Relaxed structures: P-31m CaSb2O6(10-12) on Pna21 ZnGeN2(010)

1 cell of CaSb2O6(10-12) on 2 of ZnGeN2(010), with [1-210] along [100]; the film is strained by +3.5% and −0.1% in the plane and −1.6% along its normal. The learned potential PET-MAD placed the film on the substrate, for up to three pairs of terminations. DFT then relaxed up to 6 Å on each side of the interface, with the rest of the substrate held and the rest of the film rigid, and the same atoms of each slab alone.

The interface (9 Ca, 24 Ge, 48 N, 54 O, 18 Sb and 24 Zn atoms), relaxed in r2SCAN+rVV10:
177
Lattice="0 5.4392 0 -10.3639 0 0 0 0 51.84" pbc="T T F"
N -9.659 3.039 6.719
N -4.477 3.039 6.719
Zn -5.297 4.74 7.038
Zn -0.115 4.74 7.038
N -7.203 4.91 6.972
N -2.021 4.91 6.972
Ge -7.99 3.295 7.128
Ge -2.808 3.295 7.128
N -7.195 2.18 8.343
N -2.013 2.18 8.343
Ge -7.784 0.425 8.449
Ge -2.602 0.425 8.449
Zn -5.185 2.222 8.399
Zn -0.003 2.222 8.399
N -9.641 0.347 8.554
N -4.459 0.347 8.554
N -7.049 5.092 9.977
N -1.867 5.092 9.977
Zn -7.779 3.19 10.106
Zn -2.597 3.19 10.106
Ge -5.187 5.018 10.084
Ge -0.005 5.018 10.084
N -9.813 3.241 10.158
N -4.631 3.241 10.158
N -9.803 0.53 11.576
N -4.621 0.53 11.576
Zn -7.769 0.453 11.68
Zn -2.587 0.453 11.68
Ge -5.182 2.301 11.673
Ge 0 2.301 11.673
N -7.042 2.36 11.768
N -1.86 2.36 11.768
N -9.633 3.08 13.186
N -4.451 3.08 13.186
Ge -7.773 3.138 13.281
Ge -2.591 3.138 13.281
Zn -10.36 4.986 13.274
Zn -5.178 4.986 13.274
N -7.212 4.909 13.377
N -2.03 4.909 13.377
N -7.212 2.189 14.786
N -2.03 2.189 14.786
Ge -7.773 0.418 14.883
Ge -2.591 0.418 14.883
Zn -10.36 2.267 14.89
Zn -5.178 2.267 14.89
N -9.633 0.36 14.978
N -4.451 0.36 14.978
N -7.042 5.079 16.396
N -1.86 5.079 16.396
Zn -7.769 3.172 16.483
Zn -2.587 3.172 16.483
Ge -5.182 5.021 16.491
Ge 0 5.021 16.491
N -9.803 3.25 16.587
N -4.621 3.25 16.587
N -9.803 0.53 17.996
N -4.621 0.53 17.996
Zn -7.769 0.453 18.1
Zn -2.587 0.453 18.1
Ge -5.182 2.301 18.093
Ge 0 2.301 18.093
N -7.042 2.36 18.188
N -1.86 2.36 18.188
N -9.633 3.08 19.605
N -4.451 3.08 19.605
Ge -7.772 3.138 19.713
Ge -2.593 3.134 19.693
Zn -5.181 4.982 19.688
Zn -0.001 4.982 19.686
N -7.212 4.911 19.795
N -2.032 4.902 19.804
N -7.231 2.207 21.237
N -2.012 2.173 21.185
Ge -7.786 0.427 21.29
Ge -2.605 0.412 21.305
Zn -5.201 2.245 21.288
Zn -10.334 2.282 21.305
N -4.461 0.346 21.381
N -9.646 0.371 21.359
Zn -2.628 3.194 22.79
N -7.064 5.107 22.823
N -1.861 5.072 22.835
Ge -5.204 5.007 22.912
Ge -10.356 5.085 22.916
N -4.61 3.245 22.978
N -9.791 3.321 23.015
Zn -7.734 3.222 23.054
N -9.765 0.647 24.328
Zn -7.831 0.775 24.347
N -4.638 0.461 24.382
Ge -5.174 2.187 24.396
Ge -0.084 2.305 24.389
Zn -2.704 0.403 24.513
N -1.958 2.256 24.462
N -6.929 2.441 24.749
O -0.167 3.47 25.849
O -4.315 2.784 26.014
Sb -2.417 3.225 26.12
O -2.485 5.069 26.483
O -9.283 1.383 26.891
Ca -6.409 2.979 27.007
O -8.33 4.061 27.499
O -1.634 2.429 27.75
Sb -10.02 3.02 27.692
O -6.893 0.994 28.127
Sb -8.774 0.321 28.427
O -0.128 4.733 28.626
Ca -2.246 0.351 28.869
O -5.379 4.119 28.862
O -9.487 2.008 29.331
O -4.359 1.388 29.391
Sb -6.037 0.356 29.779
O -7.9 5.102 30.086
O -2.886 3.792 30.192
Sb -4.733 3.081 30.433
O -6.426 2.077 30.754
O -1.469 1.375 31.001
Ca -8.59 3.074 31.218
O -5.359 4.78 31.337
O -0.37 4.101 31.584
Sb -2.07 3.094 31.884
O -3.928 2.388 32.111
O -9.276 1.08 32.36
Sb -0.771 0.373 32.587
O -2.47 4.803 32.89
O -7.811 4.111 33.156
Ca -4.609 0.372 33.313
O -1.411 2.074 33.469
O -6.75 1.382 33.737
Sb -8.45 0.374 34.037
O -10.308 5.108 34.265
O -5.292 3.8 34.514
Sb -7.151 3.092 34.741
O -8.85 2.083 35.043
O -3.827 1.391 35.309
Ca -0.626 3.092 35.467
O -7.791 4.794 35.623
O -2.766 4.101 35.89
Sb -4.466 3.094 36.191
O -6.324 2.388 36.418
O -1.308 1.08 36.667
Sb -3.167 0.373 36.894
O -4.866 4.803 37.197
O -10.207 4.111 37.463
Ca -7.006 0.372 37.62
O -3.807 2.074 37.776
O -9.146 1.382 38.044
Sb -0.482 0.374 38.344
O -2.341 5.108 38.572
O -7.688 3.8 38.821
Sb -9.547 3.092 39.048
O -0.882 2.083 39.35
O -6.223 1.391 39.617
Ca -2.997 3.113 39.833
O -10.209 4.78 39.919
O -5.154 4.124 40.232
Sb -6.863 3.106 40.486
O -8.716 2.392 40.717
O -3.727 1.117 41.076
Sb -5.578 0.393 41.228
O -7.26 4.782 41.538
Ca -9.489 0.369 41.888
O -2.311 4.17 41.869
O -6.222 2.11 42.085
O -1.242 1.469 42.476
Sb -2.917 0.437 42.796
O -10.095 3.823 42.971
O -4.831 5.214 42.982
Sb -1.615 3.185 43.496
O -8.646 1.113 43.772
O -3.34 2.149 43.804
Ca -5.51 3.236 43.93
Sb -9.103 2.808 44.333
O -2.349 4.809 44.352
O -7.525 3.598 44.915
O -0.532 2.655 45.106

The strained slab of P-31m CaSb2O6(10-12) alone (9 Ca, 54 O and 18 Sb atoms), relaxed in r2SCAN+rVV10:
81
Lattice="0 5.4392 0 -10.3639 0 0 0 0 33.6" pbc="T T F"
O -0.672 3.52 7.167
O -4.03 2.585 7.354
O -9.225 1.377 7.926
Sb -2.461 3.378 7.938
Ca -6.062 2.948 8.309
O -8.246 4.038 8.465
O -2.909 5.069 8.5
Sb -9.959 2.997 8.782
O -6.749 0.967 9.279
O -1.476 2.368 9.308
Sb -8.664 0.308 9.477
O -10.331 4.715 9.799
O -5.36 4.067 10.171
Ca -2.087 0.376 10.389
O -9.274 2.011 10.404
O -4.321 1.397 10.725
Sb -6.001 0.348 11.026
O -7.851 5.073 11.19
O -2.868 3.788 11.551
Sb -4.72 3.072 11.774
O -6.423 2.053 12.029
O -1.377 1.412 12.356
Ca -8.584 3.075 12.431
O -5.361 4.785 12.625
O -0.341 4.108 12.922
Sb -2.041 3.1 13.223
O -3.9 2.394 13.45
O -9.247 1.087 13.699
Sb -0.743 0.379 13.926
O -2.441 4.809 14.229
O -7.782 4.118 14.495
Ca -4.581 0.379 14.652
O -1.383 2.081 14.808
O -6.721 1.388 15.076
Sb -8.421 0.381 15.376
O -10.28 5.114 15.604
O -5.263 3.806 15.853
Sb -7.122 3.099 16.08
O -8.821 2.09 16.382
O -3.798 1.398 16.648
Ca -0.597 3.098 16.806
O -7.763 4.8 16.962
O -2.737 4.108 17.23
Sb -4.437 3.1 17.53
O -6.296 2.394 17.757
O -1.28 1.087 18.006
Sb -3.139 0.379 18.233
O -4.838 4.809 18.536
O -10.178 4.118 18.802
Ca -6.977 0.379 18.959
O -3.779 2.081 19.115
O -9.117 1.388 19.383
Sb -0.453 0.381 19.683
O -2.312 5.114 19.911
O -7.66 3.806 20.16
Sb -9.519 3.099 20.387
O -0.854 2.09 20.689
O -6.195 1.398 20.956
Ca -2.968 3.12 21.172
O -10.18 4.787 21.259
O -5.126 4.13 21.571
Sb -6.834 3.113 21.825
O -8.687 2.398 22.056
O -3.699 1.124 22.415
Sb -5.549 0.399 22.567
O -7.231 4.789 22.877
Ca -9.46 0.375 23.227
O -2.282 4.177 23.208
O -6.193 2.116 23.424
O -1.213 1.476 23.815
Sb -2.888 0.443 24.135
O -10.066 3.829 24.31
O -4.802 5.221 24.321
Sb -1.587 3.192 24.835
O -8.617 1.119 25.111
O -3.311 2.155 25.143
Ca -5.482 3.243 25.269
Sb -9.075 2.815 25.672
O -2.321 4.816 25.691
O -7.496 3.604 26.254
O -0.503 2.662 26.445

The interface (9 Ca, 24 Ge, 48 N, 54 O, 18 Sb and 24 Zn atoms), relaxed in r2SCAN+rVV10:
177
Lattice="0 5.4392 0 -10.3639 0 0 0 0 51.84" pbc="T T F"
N -7.2 2.27 6.683
N -2.019 2.27 6.683
N -9.614 0.405 6.966
N -4.432 0.405 6.966
Zn -5.332 2.155 6.989
Zn -0.15 2.155 6.989
Ge -7.866 0.713 7.129
Ge -2.684 0.713 7.129
N -7.032 5.062 8.337
N -1.85 5.062 8.337
Zn -7.785 3.211 8.379
Zn -2.603 3.211 8.379
Ge -10.352 5.018 8.434
Ge -5.17 5.018 8.434
N -9.811 3.254 8.54
N -4.629 3.254 8.54
N -9.811 0.531 9.959
N -4.629 0.531 9.959
Zn -7.775 0.462 10.098
Zn -2.593 0.462 10.098
Ge -5.19 2.307 10.058
Ge -0.008 2.307 10.058
N -7.051 2.367 10.136
N -1.869 2.367 10.136
N -9.633 3.08 11.562
N -4.451 3.08 11.562
Ge -7.773 3.138 11.658
Ge -2.591 3.138 11.658
Zn -10.36 4.986 11.65
Zn -5.178 4.986 11.65
N -7.212 4.909 11.754
N -2.03 4.909 11.754
N -7.212 2.189 13.163
N -2.03 2.189 13.163
Ge -7.773 0.418 13.259
Ge -2.591 0.418 13.259
Zn -10.36 2.267 13.267
Zn -5.178 2.267 13.267
N -9.633 0.36 13.355
N -4.451 0.36 13.355
N -7.042 5.079 14.772
N -1.86 5.079 14.772
Zn -7.769 3.172 14.86
Zn -2.587 3.172 14.86
Ge -5.182 5.021 14.868
Ge 0 5.021 14.868
N -9.803 3.25 14.964
N -4.621 3.25 14.964
N -9.803 0.53 16.373
N -4.621 0.53 16.373
Zn -7.769 0.453 16.477
Zn -2.587 0.453 16.477
Ge -5.182 2.301 16.469
Ge 0 2.301 16.469
N -7.042 2.36 16.564
N -1.86 2.36 16.564
N -9.633 3.08 17.982
N -4.451 3.08 17.982
Ge -7.773 3.138 18.078
Ge -2.591 3.138 18.078
Zn -10.36 4.986 18.07
Zn -5.178 4.986 18.07
N -7.212 4.909 18.174
N -2.03 4.909 18.174
N -7.212 2.189 19.582
N -2.03 2.189 19.582
Ge -7.773 0.418 19.685
Ge -2.592 0.418 19.673
Zn -5.176 2.263 19.672
Zn -0.001 2.266 19.677
N -9.63 0.366 19.769
N -4.451 0.363 19.759
Zn -7.793 3.185 21.241
N -7.049 5.091 21.21
N -1.847 5.077 21.183
Zn -2.572 3.171 21.304
N -4.61 3.252 21.339
Ge -10.347 5.035 21.291
Ge -5.184 5.018 21.267
N -9.829 3.251 21.358
N -4.601 0.543 22.747
Zn -2.593 0.483 22.83
N -9.782 0.557 22.792
Ge -10.336 2.323 22.917
Ge -5.163 2.309 22.86
Zn -7.751 0.524 22.976
N -7.021 2.382 22.971
N -1.842 2.345 23.085
Ge -7.794 3.481 24.221
N -4.507 3.071 24.348
N -9.541 3.225 24.279
Zn -5.121 4.943 24.415
Ge -2.727 3.171 24.495
N -2.04 4.872 24.512
Zn -10.356 4.985 24.475
N -7.083 5.036 24.692
O -0.376 0.941 25.89
Sb -2.415 0.532 26.126
O -4.285 0.147 26.207
O -2.497 2.475 26.205
O -9.382 4.297 26.843
Ca -6.42 0.409 26.923
O -8.384 1.539 27.423
Sb -10.084 0.509 27.665
O -1.689 5.321 27.839
O -6.942 3.908 28.092
Sb -8.829 3.24 28.37
O -0.176 2.223 28.622
O -5.461 1.574 28.846
Ca -2.277 3.289 28.965
O -9.508 4.932 29.29
O -4.417 4.278 29.407
Sb -6.109 3.256 29.758
O -7.971 2.57 30.039
O -2.962 1.269 30.193
Sb -4.811 0.545 30.421
O -6.501 4.974 30.738
O -1.533 4.292 30.997
Ca -8.655 0.551 31.194
O -5.441 2.242 31.325
O -0.446 1.577 31.58
Sb -2.146 0.569 31.88
O -4.004 5.303 32.107
O -9.352 3.995 32.356
Sb -0.847 3.287 32.583
O -2.546 2.278 32.886
O -7.887 1.587 33.152
Ca -4.685 3.287 33.309
O -1.487 4.989 33.465
O -6.826 4.296 33.733
Sb -8.526 3.289 34.033
O -0.02 2.583 34.261
O -5.368 1.275 34.51
Sb -7.227 0.568 34.737
O -8.926 4.998 35.039
O -3.903 4.306 35.306
Ca -0.702 0.567 35.463
O -7.867 2.269 35.619
O -2.842 1.577 35.887
Sb -4.542 0.569 36.187
O -6.4 5.303 36.414
O -1.384 3.995 36.663
Sb -3.243 3.287 36.89
O -4.942 2.278 37.193
O -10.283 1.587 37.459
Ca -7.082 3.287 37.616
O -3.883 4.989 37.772
O -9.222 4.296 38.04
Sb -0.558 3.289 38.34
O -2.416 2.583 38.568
O -7.764 1.275 38.817
Sb -9.623 0.568 39.044
O -0.958 4.998 39.346
O -6.299 4.306 39.613
Ca -3.072 0.589 39.83
O -10.284 2.256 39.916
O -5.23 1.599 40.228
Sb -6.939 0.582 40.482
O -8.791 5.306 40.713
O -3.803 4.032 41.072
Sb -5.654 3.308 41.224
O -7.336 2.258 41.534
O -2.387 1.646 41.866
Ca -9.565 3.283 41.885
O -6.298 5.025 42.081
O -1.317 4.384 42.472
Sb -2.993 3.352 42.792
O -10.171 1.298 42.967
O -4.907 2.69 42.979
Sb -1.691 0.661 43.492
O -8.722 4.027 43.768
O -3.416 5.064 43.8
Ca -5.586 0.712 43.926
Sb -9.179 0.284 44.329
O -2.425 2.285 44.348
O -7.601 1.073 44.911
O -0.608 0.131 45.102
